Relaxed crystal structures

LaTe2 (P4/nmm), relaxed in r2SCAN:
{"group": "P4/nmm", "origin": 2, "cell": {"a": 4.571, "c": 9.286}, "sites": [["La", "2c", 0.25, 0.25, 0.2735], ["Te", "2a", 0.75, 0.25, 0], ["Te", "2c", 0.25, 0.25, 0.633]]}

PbZrTe (P4/nmm), relaxed in r2SCAN:
{"group": "P4/nmm", "origin": 2, "cell": {"a": 4.2, "c": 8.81}, "sites": [["Zr", "2c", 0.25, 0.25, 0.2705], ["Pb", "2a", 0.75, 0.25, 0], ["Te", "2c", 0.25, 0.25, 0.6199]]}
